Relaxed structures from a DFT study of SiH4 adsorbed on Mo(110) precovered with 1.7 (CH3)3CN per nm²

They can include metastable forms and reference structures, such as a clean host or a free molecule. Learned potentials proposed many of the starting structures, and made any amorphous part.

A slab (C12H31Mo100N3Si), relaxed in rev-vdW-DF2 with the first 50 atoms held:
147
Lattice="13.6343 0 0 -4.5448 12.8545 0 0 0 25" pbc="T T F"
Mo 0 0 6
Mo 2.727 0 6
Mo 5.454 0 6
Mo 8.181 0 6
Mo 10.907 0 6
Mo -0.909 2.571 6
Mo 1.818 2.571 6
Mo 4.545 2.571 6
Mo 7.272 2.571 6
Mo 9.998 2.571 6
Mo -1.818 5.142 6
Mo 0.909 5.142 6
Mo 3.636 5.142 6
Mo 6.363 5.142 6
Mo 9.089 5.142 6
Mo -2.727 7.713 6
Mo 0 7.713 6
Mo 2.727 7.713 6
Mo 5.454 7.713 6
Mo 8.181 7.713 6
Mo -3.636 10.284 6
Mo -0.909 10.284 6
Mo 1.818 10.284 6
Mo 4.545 10.284 6
Mo 7.272 10.284 6
Mo 0.909 1.286 8.226
Mo 3.636 1.286 8.226
Mo 6.363 1.286 8.226
Mo 9.089 1.286 8.226
Mo 11.816 1.286 8.226
Mo 0 3.856 8.226
Mo 2.727 3.856 8.226
Mo 5.454 3.856 8.226
Mo 8.181 3.856 8.226
Mo 10.907 3.856 8.226
Mo -0.909 6.427 8.226
Mo 1.818 6.427 8.226
Mo 4.545 6.427 8.226
Mo 7.272 6.427 8.226
Mo 9.999 6.427 8.226
Mo -1.818 8.998 8.226
Mo 0.909 8.998 8.226
Mo 3.636 8.998 8.226
Mo 6.363 8.998 8.226
Mo 9.089 8.998 8.226
Mo -2.727 11.569 8.226
Mo 0 11.569 8.226
Mo 2.727 11.569 8.226
Mo 5.454 11.569 8.226
Mo 8.181 11.569 8.226
Mo 1.816 2.598 10.435
Mo 4.534 2.55 10.43
Mo 10.009 2.561 10.403
Mo 6.357 5.147 10.434
Mo 0.018 7.72 10.42
Mo 8.198 7.729 10.435
Mo 1.82 10.268 10.424
Mo 7.247 10.275 10.434
Mo 2.722 0.007 10.47
Mo 8.172 0 10.474
Mo -0.908 2.574 10.484
Mo 7.276 2.573 10.474
Mo 3.647 5.133 10.464
Mo 9.09 5.138 10.475
Mo 11.812 5.147 10.47
Mo 0.903 5.154 10.47
Mo -2.713 7.707 10.466
Mo 2.735 7.706 10.461
Mo 5.467 7.705 10.465
Mo -0.903 10.279 10.452
Mo 4.533 10.284 10.472
Mo 9.989 10.285 10.471
Mo 0.918 12.843 10.465
Mo -4.538 12.851 10.476
Mo 6.362 12.852 10.48
Mo 3.642 1.266 12.565
Mo 6.328 1.28 12.647
Mo 11.73 1.344 12.623
Mo 0.058 3.777 12.626
Mo 2.701 3.842 12.574
Mo 5.451 3.823 12.646
Mo 8.2 3.841 12.58
Mo -0.901 6.416 12.647
Mo 1.77 6.432 12.607
Mo -1.803 8.996 12.577
Mo 0.918 8.991 12.576
Mo 3.617 9.04 12.611
Mo 6.373 9.027 12.578
Mo 9.108 8.998 12.566
Mo 5.548 11.536 12.615
Mo 0.003 11.555 12.578
Mo 0.889 1.269 12.657
Mo 9.093 1.301 12.663
Mo 10.891 3.835 12.659
Mo 7.307 6.436 12.655
Mo 9.996 6.449 12.654
Mo 4.457 6.492 12.66
Mo -2.678 11.539 12.654
Mo 2.745 11.562 12.658
Mo 8.198 11.592 12.66
N 7.704 0.343 13.935
N 11.362 5.46 13.931
N -4.022 12.489 13.95
H 5.062 3.907 14.424
H 7.121 6.743 14.443
Si 5.956 5.425 14.513
H 4.576 6.408 14.532
C 7.722 0.288 15.429
H 12.574 1.217 15.449
H -0.654 3.859 15.368
C 11.431 5.391 15.423
C -4.053 12.541 15.442
H 10.454 3.442 15.534
H -0.023 5.527 15.538
H 2.544 11.051 15.53
H 4.959 11.89 15.482
H 2.595 0.245 15.618
H 9.836 0.791 15.582
H 1.477 1.635 15.555
H 6.234 1.873 15.639
H 7.919 2.452 15.644
H 9.333 4.828 15.641
H -1.622 7.485 15.638
H 8.999 10.447 15.643
H 1.2 12.226 15.584
H 7.415 12.396 15.579
H 10.252 7.207 15.7
H -2.873 10.718 15.672
C -0.832 4.844 15.842
C 12.764 0.223 15.896
C 1.609 0.611 15.947
C 10.327 4.459 15.943
C 2.232 12.035 15.919
C 4.602 12.848 15.904
C 7.256 1.641 15.984
H 6.112 5.299 15.995
C -2.404 6.799 16.002
C -3.843 11.126 16
H -0.781 4.706 16.934
H 12.726 0.327 16.992
H 1.6 0.658 17.047
H 10.362 4.397 17.043
H 2.24 11.986 17.02
H 4.641 12.772 17.003
H 7.254 1.622 17.085
H -2.363 6.769 17.102
H -3.863 11.142 17.101

A slab (C12H31Mo100N3Si), relaxed in rev-vdW-DF2 with the first 50 atoms held:
147
Lattice="13.6343 0 0 -4.5448 12.8545 0 0 0 25" pbc="T T F"
Mo 0 0 6
Mo 2.727 0 6
Mo 5.454 0 6
Mo 8.181 0 6
Mo 10.907 0 6
Mo -0.909 2.571 6
Mo 1.818 2.571 6
Mo 4.545 2.571 6
Mo 7.272 2.571 6
Mo 9.998 2.571 6
Mo -1.818 5.142 6
Mo 0.909 5.142 6
Mo 3.636 5.142 6
Mo 6.363 5.142 6
Mo 9.089 5.142 6
Mo -2.727 7.713 6
Mo 0 7.713 6
Mo 2.727 7.713 6
Mo 5.454 7.713 6
Mo 8.181 7.713 6
Mo -3.636 10.284 6
Mo -0.909 10.284 6
Mo 1.818 10.284 6
Mo 4.545 10.284 6
Mo 7.272 10.284 6
Mo 0.909 1.286 8.226
Mo 3.636 1.286 8.226
Mo 6.363 1.286 8.226
Mo 9.089 1.286 8.226
Mo 11.816 1.286 8.226
Mo 0 3.856 8.226
Mo 2.727 3.856 8.226
Mo 5.454 3.856 8.226
Mo 8.181 3.856 8.226
Mo 10.907 3.856 8.226
Mo -0.909 6.427 8.226
Mo 1.818 6.427 8.226
Mo 4.545 6.427 8.226
Mo 7.272 6.427 8.226
Mo 9.999 6.427 8.226
Mo -1.818 8.998 8.226
Mo 0.909 8.998 8.226
Mo 3.636 8.998 8.226
Mo 6.363 8.998 8.226
Mo 9.089 8.998 8.226
Mo -2.727 11.569 8.226
Mo 0 11.569 8.226
Mo 2.727 11.569 8.226
Mo 5.454 11.569 8.226
Mo 8.181 11.569 8.226
Mo 2.75 0.02 10.423
Mo 9.998 2.569 10.394
Mo 3.612 5.124 10.436
Mo -0.007 7.732 10.422
Mo 5.462 7.692 10.444
Mo 8.169 7.698 10.432
Mo 1.818 10.265 10.422
Mo 7.282 10.301 10.446
Mo 10.902 0.005 10.473
Mo 1.815 2.568 10.452
Mo 4.555 2.581 10.456
Mo 7.282 2.566 10.472
Mo 12.72 2.572 10.469
Mo -1.81 5.143 10.466
Mo 0.894 5.147 10.465
Mo 6.345 5.135 10.46
Mo 9.09 5.134 10.476
Mo -2.727 7.711 10.482
Mo 2.728 7.708 10.461
Mo -0.916 10.293 10.464
Mo 4.547 10.28 10.483
Mo 9.994 10.283 10.473
Mo 3.629 12.848 10.466
Mo -4.533 12.853 10.471
Mo 0.917 12.851 10.473
Mo 0.91 1.292 12.589
Mo 3.631 1.267 12.581
Mo 9.108 1.306 12.643
Mo 11.817 1.286 12.589
Mo 0.034 3.839 12.646
Mo 8.214 3.833 12.589
Mo 10.908 3.821 12.63
Mo 2.747 3.855 12.579
Mo 5.47 3.859 12.605
Mo 4.542 6.41 12.635
Mo 1.794 6.455 12.588
Mo 9.958 6.492 12.636
Mo -1.74 8.938 12.636
Mo 0.896 9.022 12.564
Mo 3.579 9.038 12.634
Mo 6.351 9.009 12.61
Mo 9.124 9.01 12.64
Mo -2.721 11.593 12.632
Mo -0.023 11.577 12.584
Mo 2.736 11.558 12.644
Mo 5.509 11.553 12.621
Mo 6.337 1.297 12.658
Mo -0.926 6.426 12.652
Mo 7.363 6.399 12.685
Mo 8.167 11.589 12.659
H 3.228 7.253 13.725
N 7.732 0.313 13.924
N -1.365 4.795 13.921
N 9.577 10.632 13.932
H 7.433 6.614 14.544
Si 5.889 7.333 14.522
H 6.288 8.961 14.47
H -2.36 9.018 15.248
H 10.627 6.396 15.335
H 5.384 12.459 15.332
C 7.844 0.243 15.414
C -1.456 4.865 15.411
C 9.752 10.573 15.417
H -1.694 10.681 15.385
H 4.204 11.11 15.434
H 9.996 4.727 15.48
H -0.483 6.819 15.538
H 9.109 2.017 15.562
H 11.604 2.769 15.613
H 8.746 8.646 15.606
H 1.732 11.591 15.608
H -3.245 12.656 15.581
H 5.691 0.417 15.727
H 7.364 2.355 15.694
H -0.275 3.054 15.716
H 0.637 5.436 15.659
C -2.492 10.007 15.738
C 10.799 5.407 15.806
H 7.675 10.057 15.825
C 4.431 12.13 15.789
H 8.633 12.413 15.761
C -0.361 5.8 15.946
C 8.155 1.641 15.97
C 12.373 3.459 15.997
H 5.687 7.327 16.007
C 8.681 9.663 16.029
C -4.014 11.987 16
C 1.972 12.595 15.998
H -2.366 9.856 16.822
H 10.723 5.54 16.897
H 4.576 12.092 16.88
H -0.411 5.861 17.044
H 8.235 1.608 17.067
H 12.306 3.49 17.096
H 8.819 9.593 17.119
H -3.897 11.96 17.095
H 2.035 12.538 17.096

A slab (C12H31Mo100N3Si), relaxed in rev-vdW-DF2 with the first 50 atoms held:
147
Lattice="13.6343 0 0 -4.5448 12.8545 0 0 0 25" pbc="T T F"
Mo 0 0 6
Mo 2.727 0 6
Mo 5.454 0 6
Mo 8.181 0 6
Mo 10.907 0 6
Mo -0.909 2.571 6
Mo 1.818 2.571 6
Mo 4.545 2.571 6
Mo 7.272 2.571 6
Mo 9.998 2.571 6
Mo -1.818 5.142 6
Mo 0.909 5.142 6
Mo 3.636 5.142 6
Mo 6.363 5.142 6
Mo 9.089 5.142 6
Mo -2.727 7.713 6
Mo 0 7.713 6
Mo 2.727 7.713 6
Mo 5.454 7.713 6
Mo 8.181 7.713 6
Mo -3.636 10.284 6
Mo -0.909 10.284 6
Mo 1.818 10.284 6
Mo 4.545 10.284 6
Mo 7.272 10.284 6
Mo 0.909 1.286 8.226
Mo 3.636 1.286 8.226
Mo 6.363 1.286 8.226
Mo 9.089 1.286 8.226
Mo 11.816 1.286 8.226
Mo 0 3.856 8.226
Mo 2.727 3.856 8.226
Mo 5.454 3.856 8.226
Mo 8.181 3.856 8.226
Mo 10.907 3.856 8.226
Mo -0.909 6.427 8.226
Mo 1.818 6.427 8.226
Mo 4.545 6.427 8.226
Mo 7.272 6.427 8.226
Mo 9.999 6.427 8.226
Mo -1.818 8.998 8.226
Mo 0.909 8.998 8.226
Mo 3.636 8.998 8.226
Mo 6.363 8.998 8.226
Mo 9.089 8.998 8.226
Mo -2.727 11.569 8.226
Mo 0 11.569 8.226
Mo 2.727 11.569 8.226
Mo 5.454 11.569 8.226
Mo 8.181 11.569 8.226
Mo 8.184 0.021 10.423
Mo 4.537 2.546 10.436
Mo 1.818 2.599 10.435
Mo 9.997 2.555 10.428
Mo 6.359 5.15 10.433
Mo 0.002 7.713 10.394
Mo 8.198 7.728 10.433
Mo 7.246 10.272 10.431
Mo 2.725 0.004 10.472
Mo -0.911 2.574 10.485
Mo 7.265 2.58 10.463
Mo 3.649 5.134 10.463
Mo 9.088 5.14 10.478
Mo 11.806 5.139 10.47
Mo 0.902 5.155 10.47
Mo -2.716 7.707 10.464
Mo 2.726 7.713 10.475
Mo 5.466 7.705 10.463
Mo -0.903 10.275 10.468
Mo 1.827 10.286 10.464
Mo 4.535 10.292 10.47
Mo 9.988 10.288 10.471
Mo 0.92 12.847 10.468
Mo 6.365 12.845 10.469
Mo -4.54 12.853 10.474
Mo 6.39 1.231 12.604
Mo 3.642 1.282 12.568
Mo 9.075 1.289 12.576
Mo 11.732 1.359 12.628
Mo 0.06 3.787 12.625
Mo 2.707 3.845 12.577
Mo 5.441 3.826 12.647
Mo 8.189 3.832 12.596
Mo 1.772 6.425 12.589
Mo 7.314 6.439 12.65
Mo -0.898 6.455 12.642
Mo -1.8 9 12.587
Mo 0.889 8.977 12.641
Mo 6.36 9.043 12.569
Mo 9.104 9.01 12.563
Mo -0.074 11.591 12.619
Mo 2.707 11.575 12.645
Mo 5.474 11.582 12.587
Mo 8.189 11.586 12.646
Mo 0.883 1.277 12.651
Mo 10.909 3.863 12.662
Mo 4.465 6.489 12.664
Mo 9.993 6.458 12.653
Mo 3.656 9.01 12.668
Mo -2.697 11.553 12.669
N 11.37 5.485 13.931
N 2.26 9.963 13.935
N -4.073 12.508 13.95
H 5.046 3.899 14.422
H 7.143 6.721 14.447
Si 5.974 5.409 14.514
H 4.603 6.411 14.533
H 12.627 1.388 15.383
H -0.6 3.942 15.392
C 11.439 5.429 15.424
C 2.155 10.014 15.426
H 0.07 10.649 15.362
C -4.149 12.577 15.439
H 10.514 3.451 15.544
H -0.019 5.628 15.529
H 1.244 11.999 15.483
H 7.302 12.636 15.518
H 1.544 1.577 15.57
H 9.358 4.807 15.646
H -1.684 7.543 15.621
H 0.896 8.237 15.556
H 8.716 10.543 15.632
H 3.724 11.519 15.627
H 2.534 0.097 15.668
H 10.201 7.208 15.689
H 2.643 7.9 15.674
H 4.31 9.838 15.726
H -3.142 10.662 15.724
C 12.708 0.386 15.846
C -0.809 4.929 15.849
C 1.024 10.973 15.821
C 10.362 4.468 15.947
C 1.576 0.549 15.97
H 6.118 5.294 15.997
C 11.193 6.833 15.993
C 1.852 8.609 15.964
C 3.486 10.512 16.009
C 9.55 11.155 16.014
H 12.649 0.512 16.939
H -0.751 4.813 16.943
H 0.884 10.99 16.914
H 10.398 4.412 17.047
H 1.543 0.603 17.07
H -2.399 6.813 17.093
H 1.777 8.627 17.063
H 3.429 10.558 17.107
H 9.49 11.183 17.113

A slab (C12H31Mo100N3Si), relaxed in rev-vdW-DF2 with the first 50 atoms held:
147
Lattice="13.6343 0 0 -4.5448 12.8545 0 0 0 25" pbc="T T F"
Mo 0 0 6
Mo 2.727 0 6
Mo 5.454 0 6
Mo 8.181 0 6
Mo 10.907 0 6
Mo -0.909 2.571 6
Mo 1.818 2.571 6
Mo 4.545 2.571 6
Mo 7.272 2.571 6
Mo 9.998 2.571 6
Mo -1.818 5.142 6
Mo 0.909 5.142 6
Mo 3.636 5.142 6
Mo 6.363 5.142 6
Mo 9.089 5.142 6
Mo -2.727 7.713 6
Mo 0 7.713 6
Mo 2.727 7.713 6
Mo 5.454 7.713 6
Mo 8.181 7.713 6
Mo -3.636 10.284 6
Mo -0.909 10.284 6
Mo 1.818 10.284 6
Mo 4.545 10.284 6
Mo 7.272 10.284 6
Mo 0.909 1.286 8.226
Mo 3.636 1.286 8.226
Mo 6.363 1.286 8.226
Mo 9.089 1.286 8.226
Mo 11.816 1.286 8.226
Mo 0 3.856 8.226
Mo 2.727 3.856 8.226
Mo 5.454 3.856 8.226
Mo 8.181 3.856 8.226
Mo 10.907 3.856 8.226
Mo -0.909 6.427 8.226
Mo 1.818 6.427 8.226
Mo 4.545 6.427 8.226
Mo 7.272 6.427 8.226
Mo 9.999 6.427 8.226
Mo -1.818 8.998 8.226
Mo 0.909 8.998 8.226
Mo 3.636 8.998 8.226
Mo 6.363 8.998 8.226
Mo 9.089 8.998 8.226
Mo -2.727 11.569 8.226
Mo 0 11.569 8.226
Mo 2.727 11.569 8.226
Mo 5.454 11.569 8.226
Mo 8.181 11.569 8.226
Mo 10.018 2.579 10.421
Mo 9.082 5.115 10.432
Mo 3.622 5.152 10.398
Mo 10.897 7.714 10.441
Mo -0.885 10.304 10.434
Mo 1.82 10.26 10.426
Mo 7.277 10.293 10.432
Mo 9.069 12.844 10.422
Mo 2.715 0.008 10.473
Mo 8.178 0.004 10.47
Mo 10.9 0.009 10.464
Mo -0.905 2.566 10.465
Mo 1.814 2.566 10.467
Mo 4.538 2.578 10.468
Mo 7.278 2.557 10.46
Mo -1.814 5.149 10.466
Mo 0.911 5.142 10.475
Mo 6.348 5.148 10.471
Mo -0.012 7.712 10.459
Mo 2.73 7.704 10.464
Mo 5.461 7.718 10.475
Mo 8.175 7.7 10.478
Mo -3.62 10.28 10.461
Mo 4.545 10.283 10.483
Mo 0.914 12.851 10.47
Mo 0.911 1.3 12.64
Mo 9.084 1.281 12.642
Mo 11.822 1.274 12.604
Mo 10.923 3.804 12.586
Mo -0.062 3.907 12.627
Mo 2.726 3.886 12.644
Mo 5.451 3.862 12.564
Mo 8.205 3.85 12.588
Mo -0.906 6.415 12.625
Mo 1.831 6.416 12.605
Mo 4.513 6.407 12.639
Mo 9.994 6.397 12.65
Mo -1.755 8.991 12.628
Mo 0.94 9.008 12.585
Mo 3.555 9.073 12.627
Mo 5.527 11.505 12.624
Mo -2.743 11.595 12.563
Mo 0.005 11.574 12.568
Mo 8.175 11.599 12.581
Mo 3.663 1.281 12.654
Mo 6.33 1.318 12.654
Mo 7.263 6.415 12.661
Mo 6.335 8.994 12.677
Mo 9.03 9.077 12.652
Mo 2.749 11.586 12.65
H 8.604 5.489 13.743
N 7.704 0.356 13.942
N 2.271 2.256 13.93
N 5.864 7.377 13.944
Si 10.493 7.999 14.507
H -1.892 9.13 14.48
H 9.254 9.166 14.496
H 4.043 8.843 15.291
C 7.783 0.301 15.433
C 2.166 2.31 15.42
H 0.775 3.989 15.364
H 3.538 7.132 15.425
C 5.708 7.436 15.432
H 4.389 11.305 15.448
H -0.018 2.384 15.468
H 5.392 12.79 15.454
H 1.371 0.283 15.589
H 8.817 2.217 15.615
H 3.295 4.161 15.602
H 5.293 5.303 15.602
H 6.554 9.448 15.574
H 1.857 11.468 15.587
H 5.618 0.212 15.681
H 3.147 0.378 15.693
H 7.041 2.34 15.674
H 4.301 2.689 15.67
C 0.843 2.979 15.813
H 7.012 5.727 15.801
C 4.277 7.871 15.774
H 7.732 8.136 15.83
C 4.467 12.333 15.846
C 2.21 0.882 15.982
C 7.902 1.728 15.988
C 3.338 3.126 15.98
C 5.983 6.048 16.026
H 10.499 7.854 16
C 6.697 8.449 16.021
C 1.965 12.494 15.981
H 0.768 3.094 16.906
H 4.156 8.004 16.861
H 4.551 12.271 16.942
H 2.144 0.899 17.081
H 7.94 1.708 17.089
H 3.299 3.155 17.08
H 5.852 6.068 17.119
H 6.551 8.533 17.109
H 2 12.444 17.081

A slab (C12H31Mo100N3Si), relaxed in rev-vdW-DF2 with the first 50 atoms held:
147
Lattice="13.6343 0 0 -4.5448 12.8545 0 0 0 27.5" pbc="T T F"
Mo 0 0 6
Mo 2.727 0 6
Mo 5.454 0 6
Mo 8.181 0 6
Mo 10.907 0 6
Mo -0.909 2.571 6
Mo 1.818 2.571 6
Mo 4.545 2.571 6
Mo 7.272 2.571 6
Mo 9.998 2.571 6
Mo -1.818 5.142 6
Mo 0.909 5.142 6
Mo 3.636 5.142 6
Mo 6.363 5.142 6
Mo 9.089 5.142 6
Mo -2.727 7.713 6
Mo 0 7.713 6
Mo 2.727 7.713 6
Mo 5.454 7.713 6
Mo 8.181 7.713 6
Mo -3.636 10.284 6
Mo -0.909 10.284 6
Mo 1.818 10.284 6
Mo 4.545 10.284 6
Mo 7.272 10.284 6
Mo 0.909 1.286 8.226
Mo 3.636 1.286 8.226
Mo 6.363 1.286 8.226
Mo 9.089 1.286 8.226
Mo 11.816 1.286 8.226
Mo 0 3.856 8.226
Mo 2.727 3.856 8.226
Mo 5.454 3.856 8.226
Mo 8.181 3.856 8.226
Mo 10.907 3.856 8.226
Mo -0.909 6.427 8.226
Mo 1.818 6.427 8.226
Mo 4.545 6.427 8.226
Mo 7.272 6.427 8.226
Mo 9.999 6.427 8.226
Mo -1.818 8.998 8.226
Mo 0.909 8.998 8.226
Mo 3.636 8.998 8.226
Mo 6.363 8.998 8.226
Mo 9.089 8.998 8.226
Mo -2.727 11.569 8.226
Mo 0 11.569 8.226
Mo 2.727 11.569 8.226
Mo 5.454 11.569 8.226
Mo 8.181 11.569 8.226
Mo -1.806 5.131 10.408
Mo 6.357 5.143 10.446
Mo 3.635 5.163 10.429
Mo 1.836 10.29 10.427
Mo 3.639 12.839 10.431
Mo 9.07 12.847 10.428
Mo 2.719 0 10.467
Mo 10.9 0.001 10.472
Mo -0.907 2.569 10.482
Mo 1.825 2.567 10.476
Mo 4.542 2.577 10.466
Mo 7.277 2.562 10.469
Mo 9.991 2.569 10.478
Mo 0.91 5.141 10.486
Mo 9.098 5.141 10.468
Mo -2.722 7.705 10.471
Mo -0.003 7.718 10.476
Mo 2.723 7.72 10.47
Mo 5.457 7.716 10.454
Mo 8.178 7.715 10.454
Mo -3.637 10.287 10.45
Mo -0.898 10.28 10.47
Mo 4.549 10.281 10.459
Mo 7.27 10.279 10.456
Mo 0.915 12.851 10.452
Mo 11.912 1.241 12.611
Mo 3.687 1.254 12.649
Mo 6.365 1.278 12.579
Mo -0.09 3.916 12.623
Mo 5.462 3.85 12.581
Mo 8.138 3.889 12.645
Mo 1.887 6.351 12.621
Mo 4.543 6.406 12.586
Mo 7.253 6.436 12.592
Mo 9.986 6.436 12.57
Mo 0.909 8.985 12.644
Mo 3.625 8.993 12.589
Mo 6.376 8.991 12.601
Mo 9.082 9.012 12.597
Mo -2.719 11.563 12.583
Mo 0.011 11.565 12.578
Mo 2.739 11.561 12.571
Mo 5.458 11.58 12.594
Mo 8.204 11.578 12.592
Mo 0.926 1.298 12.66
Mo 9.108 1.289 12.653
Mo 2.717 3.844 12.657
Mo 10.909 3.866 12.658
Mo -0.922 6.41 12.656
Mo -1.857 9.016 12.654
N 2.341 2.205 13.943
N 9.489 2.931 13.93
N -0.473 8.053 13.926
H 1.155 6.437 15.345
H 11.197 1.479 15.447
C 2.305 2.266 15.435
C 9.518 2.869 15.424
H 0.664 3.701 15.429
C -0.384 7.981 15.418
H 8.716 0.836 15.524
H 3.174 4.271 15.537
H -1.367 6.036 15.539
H 1.798 8.102 15.5
H 0.149 1.993 15.57
H 7.475 2.118 15.591
H 4.37 2.95 15.621
H 11.666 3.203 15.56
H 9.897 5.007 15.646
H 0.215 10.07 15.628
H 1.85 0.143 15.657
H 3.592 0.519 15.67
H 8.169 4.572 15.661
H -2.482 7.427 15.66
H -1.547 9.804 15.71
C 0.989 7.426 15.818
C 8.49 1.842 15.918
C 10.92 2.458 15.882
C 0.912 2.722 15.883
C 3.362 3.26 15.938
C -1.486 7.055 15.95
C 2.601 0.871 16.003
C 9.172 4.253 15.991
C -0.568 9.389 16.001
H 1.055 7.29 16.909
H 8.501 1.789 17.019
H 10.964 2.368 16.979
H 0.865 2.832 16.978
H 3.34 3.317 17.038
H -1.439 6.992 17.048
H 2.591 0.895 17.104
H 9.185 4.229 17.092
H -0.513 9.358 17.1
H 5.77 4.412 18.531
H 6.521 2.149 19.006
Si 6.256 3.491 19.597
H 7.514 4.03 20.185
H 5.222 3.368 20.662

A slab (C12H31Mo100N3Si), relaxed in rev-vdW-DF2 with the first 50 atoms held:
147
Lattice="13.6343 0 0 -4.5448 12.8545 0 0 0 27.5" pbc="T T F"
Mo 0 0 6
Mo 2.727 0 6
Mo 5.454 0 6
Mo 8.181 0 6
Mo 10.907 0 6
Mo -0.909 2.571 6
Mo 1.818 2.571 6
Mo 4.545 2.571 6
Mo 7.272 2.571 6
Mo 9.998 2.571 6
Mo -1.818 5.142 6
Mo 0.909 5.142 6
Mo 3.636 5.142 6
Mo 6.363 5.142 6
Mo 9.089 5.142 6
Mo -2.727 7.713 6
Mo 0 7.713 6
Mo 2.727 7.713 6
Mo 5.454 7.713 6
Mo 8.181 7.713 6
Mo -3.636 10.284 6
Mo -0.909 10.284 6
Mo 1.818 10.284 6
Mo 4.545 10.284 6
Mo 7.272 10.284 6
Mo 0.909 1.286 8.226
Mo 3.636 1.286 8.226
Mo 6.363 1.286 8.226
Mo 9.089 1.286 8.226
Mo 11.816 1.286 8.226
Mo 0 3.856 8.226
Mo 2.727 3.856 8.226
Mo 5.454 3.856 8.226
Mo 8.181 3.856 8.226
Mo 10.907 3.856 8.226
Mo -0.909 6.427 8.226
Mo 1.818 6.427 8.226
Mo 4.545 6.427 8.226
Mo 7.272 6.427 8.226
Mo 9.999 6.427 8.226
Mo -1.818 8.998 8.226
Mo 0.909 8.998 8.226
Mo 3.636 8.998 8.226
Mo 6.363 8.998 8.226
Mo 9.089 8.998 8.226
Mo -2.727 11.569 8.226
Mo 0 11.569 8.226
Mo 2.727 11.569 8.226
Mo 5.454 11.569 8.226
Mo 8.181 11.569 8.226
Mo -1.805 5.131 10.408
Mo 6.357 5.143 10.446
Mo 3.635 5.163 10.429
Mo 1.835 10.289 10.427
Mo 3.639 12.839 10.431
Mo 9.07 12.847 10.428
Mo 2.719 0 10.467
Mo 10.9 0.001 10.472
Mo -0.907 2.569 10.481
Mo 1.825 2.567 10.475
Mo 4.541 2.577 10.466
Mo 7.277 2.562 10.469
Mo 9.991 2.569 10.478
Mo 0.91 5.141 10.486
Mo 9.098 5.141 10.467
Mo -2.722 7.706 10.471
Mo -0.003 7.718 10.477
Mo 2.723 7.721 10.469
Mo 5.457 7.716 10.454
Mo 8.178 7.715 10.454
Mo -3.637 10.287 10.451
Mo -0.899 10.28 10.47
Mo 4.548 10.281 10.459
Mo 7.27 10.279 10.456
Mo 0.915 12.851 10.452
Mo 11.912 1.241 12.612
Mo 3.686 1.253 12.649
Mo 6.365 1.277 12.579
Mo 5.461 3.849 12.581
Mo -0.09 3.917 12.622
Mo 8.138 3.889 12.644
Mo 1.888 6.352 12.62
Mo 4.542 6.405 12.586
Mo 7.252 6.435 12.592
Mo 9.986 6.436 12.57
Mo 0.908 8.985 12.645
Mo 3.624 8.993 12.588
Mo 6.376 8.991 12.6
Mo 9.082 9.012 12.597
Mo -2.719 11.562 12.583
Mo 0.011 11.565 12.578
Mo 2.739 11.56 12.572
Mo 5.458 11.581 12.594
Mo 8.204 11.578 12.592
Mo 0.925 1.297 12.659
Mo 9.107 1.29 12.653
Mo 2.717 3.844 12.657
Mo 10.909 3.867 12.656
Mo -0.922 6.41 12.657
Mo -1.858 9.015 12.656
N 2.338 2.205 13.942
N 9.492 2.931 13.929
N -0.473 8.054 13.929
H 1.238 6.516 15.343
H 11.189 1.473 15.449
C 2.298 2.263 15.434
C 9.521 2.877 15.423
H 0.684 3.728 15.425
C -0.386 7.972 15.42
H 8.701 0.852 15.535
H 3.199 4.252 15.545
H -1.267 5.976 15.506
H 1.787 8.212 15.508
H 1.802 0.148 15.646
H 0.138 2.028 15.561
H 7.471 2.146 15.591
H 4.374 2.911 15.62
H 11.67 3.194 15.561
H 9.922 5.012 15.628
H 3.551 0.491 15.672
H 8.19 4.594 15.652
H -2.45 7.306 15.668
H -1.655 9.72 15.733
H 0.087 10.091 15.651
C 1.015 7.491 15.82
C 8.483 1.862 15.923
C 10.919 2.455 15.883
C 0.913 2.744 15.878
C 3.372 3.236 15.941
C -1.434 6.979 15.939
C 2.565 0.861 15.999
C 9.19 4.268 15.981
C -0.652 9.361 16.018
H 1.085 7.354 16.911
H 8.492 1.817 17.023
H 10.962 2.366 16.98
H 0.864 2.852 16.973
H 3.354 3.287 17.041
H -1.371 6.892 17.036
H 2.547 0.881 17.1
H 9.207 4.253 17.083
H -0.593 9.322 17.117
H -3.321 9.435 18.775
H 10.232 7.015 19.011
Si 10.613 8.291 19.68
H -1.561 8.27 19.98
H 9.849 8.436 20.949
